Relaxed surfaces of NbMoS4 (R3m)

Miller indices refer to the conventional cell with roughly a = 3.3 Å, c = 35.9 Å. A slab's termination, or an adsorbate's site, needn't be the most stable one. Unless it was free, the lattice is the bulk crystal's, which may come from another functional.

A (0001) slab (1 Mo, 1 Nb and 4 S atoms), relaxed in r2SCAN+rVV10 with the first 2 atoms held:
6
Lattice="3.257 0 0 -1.6285 2.8206 0 0 0 23.9667" pbc="T T F"
S 0 0 10.552
S 1.628 0.94 13.524
S 0 0 7.391
Nb 0 1.88 8.976
Mo 0 0 15.052
S 1.628 0.94 16.581
